Relaxed surfaces of PbLa7GaAl7O24 (P1)

Miller indices refer to the conventional cell with roughly a = 7.6 Å, b = 10.7 Å, c = 10.7 Å, alpha = 90.0°, beta = 90.0°, gamma = 90.0°. A slab's termination, or an adsorbate's site, needn't be the most stable one. Unless it was free, the lattice is the bulk crystal's, which may come from another functional.

A (1-11) slab (28 Al, 4 Ga, 28 La, 96 O and 4 Pb atoms), relaxed in r2SCAN with the first 64 atoms held:
160
Lattice="13.1925 0 0 4.4031 12.438 0 0 0 26.1787" pbc="T T F"
O 14.238 3.068 11.489
O 7.782 3.096 11.587
O 16.452 9.355 11.579
La 5.561 1.499 11.697
Al 2.159 1.57 11.706
La 12.083 1.592 11.725
Al 13.239 4.635 11.702
La 3.341 4.655 11.701
Al 6.597 4.662 11.707
La 9.829 4.754 11.727
La 14.32 7.689 11.744
Al 4.396 7.79 11.711
Pb 7.677 7.816 11.729
Al 10.996 7.774 11.742
O 9.905 9.346 11.663
La 12.1 10.84 11.748
La 5.488 10.893 11.727
Al 8.788 10.897 11.741
Al 8.808 1.506 11.75
O 5.425 6.175 11.787
Al 15.4 10.926 11.762
O 3.366 0.112 11.886
O 12.14 6.183 11.85
O 14.28 12.423 11.957
O 5.433 3.698 12.848
O 14.221 9.913 12.843
O 0.905 0.69 12.876
O 10.026 2.505 12.866
O 14.518 5.427 12.889
O 10.057 11.678 12.926
O 9.816 6.905 12.956
O 5.508 8.714 12.975
O 7.743 0.957 13.211
O 7.609 5.29 13.24
O 3.352 7.179 13.203
O 11.905 8.492 13.21
O 7.803 10.217 13.22
O 2.84 2.459 13.312
O 12.444 3.813 13.311
O 16.4 11.47 13.264
O 5.328 1.45 14.344
Al 6.573 0.01 14.42
Al 13.146 0.004 14.39
O 11.949 1.449 14.391
Ga 4.394 3.147 14.439
La 7.723 3.105 14.412
Al 10.999 3.061 14.432
Pb 14.227 3.101 14.44
O 10.001 4.675 14.398
O 3.518 4.858 14.428
Al 2.245 6.194 14.392
Al 8.814 6.231 14.417
La 12.071 6.235 14.415
La 5.554 6.258 14.369
O 14.199 7.595 14.449
La 3.329 9.316 14.42
La 9.875 9.339 14.418
Ga 13.188 9.325 14.422
Al 6.604 9.35 14.411
O 12.162 10.988 14.361
La 7.684 12.436 14.42
O 7.682 7.769 14.463
O 5.56 10.983 14.485
La 14.269 12.424 14.466
O 8.112 0.789 8.046
O 3.126 2.173 8.036
O 12.398 4.148 8.039
O 7.391 5.201 7.95
O 3.559 7.216 8.041
O 11.814 8.331 8.021
O 7.957 10.333 8.016
O 15.955 11.654 8.001
O 5.359 10.808 8.837
La 3.348 0.003 8.934
La 1.174 3.133 8.932
La 12.118 6.237 8.95
O 7.66 7.838 8.902
O 5.631 1.544 8.951
O 12.332 1.712 8.983
La 7.734 3.12 8.985
O 9.855 4.459 9.024
O 3.322 4.687 9.03
Ga 8.613 6.12 9.046
La 5.511 6.248 8.968
La 9.853 9.316 8.986
La 16.468 9.325 8.994
O 11.912 10.795 8.986
Pb 14.238 12.415 8.95
Al 4.283 2.998 9.136
Al 11.248 3.228 9.1
Al 2.392 6.359 9.128
O 14.332 7.888 9.056
Al 12.959 9.223 9.098
Al 6.747 9.481 9.099
Ga 17.424 12.382 9.078
Al 6.784 0.047 9.157
O 9.936 1.96 9.976
O 5.623 3.954 10.047
O 14.269 10.424 9.971
O 1.354 0.751 10.111
O 14.195 5.43 10.07
O 10.067 6.998 10.073
O 5.38 8.5 10.079
O 9.766 11.653 10.137
O 7.636 0.612 10.632
O 7.769 5.507 10.605
O 3.194 6.908 10.626
O 12.262 8.597 10.644
O 7.504 10.208 10.578
O 3.499 2.417 10.674
O 11.877 3.846 10.688
O 16.58 11.815 10.664
O 1.132 1.145 15.414
O 14.281 5.061 15.413
O 9.738 2.271 15.487
O 5.758 3.961 15.473
O 10.04 7.094 15.487
O 5.38 8.482 15.494
O 14.523 10.16 15.49
O 9.753 11.549 15.477
O 7.542 0.819 15.973
O 12.03 3.729 16.015
O 7.857 5.512 16.033
O 3.162 6.973 16.038
O 7.59 10.029 16.018
O 16.639 11.747 16.049
O 3.373 2.494 16.129
O 12.17 8.62 16.092
O 3.198 0.031 16.964
Al 1.995 1.501 17.021
Al 8.949 1.693 17.007
Al 6.468 4.533 17.013
Al 13.4 4.732 17.01
O 12.142 6.154 17.011
Al 10.822 7.675 17
Al 4.588 7.896 16.997
Al 15.252 10.784 17.018
Al 8.961 10.981 16.981
O 9.919 0.032 17.069
O 5.504 6.21 17.061
O 3.363 9.35 17.111
O 9.806 9.289 17.107
La 5.478 1.531 17.211
La 12.08 1.542 17.207
O 7.736 3.143 17.168
La 3.338 4.706 17.197
La 9.927 4.656 17.179
La 7.725 7.771 17.181
La 14.301 7.852 17.211
La 5.508 10.847 17.199
O 14.264 3.11 17.294
Pb 12.103 10.895 17.404
O 0.833 0.559 18.05
O 14.573 5.679 18.026
O 10.161 2.515 18.101
O 5.26 3.72 18.095
O 9.704 6.788 18.103
O 5.789 8.696 18.107
O 14.186 9.926 18.174
O 9.919 11.904 18.166
